Relaxed crystal structures

Ca2IrB (R3m), relaxed in r2SCAN+rVV10:
{"group": "R3m", "cell": {"a": 3.655, "c": 23.163}, "sites": [["Ca", "3a", 0, 0, 0], ["Ca", "3a", 0, 0, 0.1831], ["Ir", "3a", 0, 0, 0.4248], ["B", "3a", 0, 0, 0.7582]]}

RbAg6Te2 (P4/mmm), relaxed in r2SCAN+rVV10:
{"group": "P4/mmm", "cell": {"a": 4.517, "c": 10.709}, "sites": [["Rb", "1a", 0, 0, 0], ["Ag", "1b", 0, 0, 0.5], ["Ag", "1d", 0.5, 0.5, 0.5], ["Ag", "4i", 0, 0.5, 0.3409], ["Te", "2h", 0.5, 0.5, 0.1815]]}

KHoTe2 (R-3m), relaxed in r2SCAN+rVV10:
{"group": "R-3m", "cell": {"a": 4.454, "c": 24.255}, "sites": [["K", "3a", 0, 0, 0], ["Ho", "3b", 0, 0, 0.5], ["Te", "6c", 0, 0, 0.2368]]}

BeTe (P63mc), no spin, relaxed in r2SCAN+rVV10:
{"group": "P6_3mc", "cell": {"a": 3.982, "c": 6.57}, "sites": [["Be", "2b", "1/3", "2/3", 0], ["Te", "2b", "1/3", "2/3", 0.3736]]}
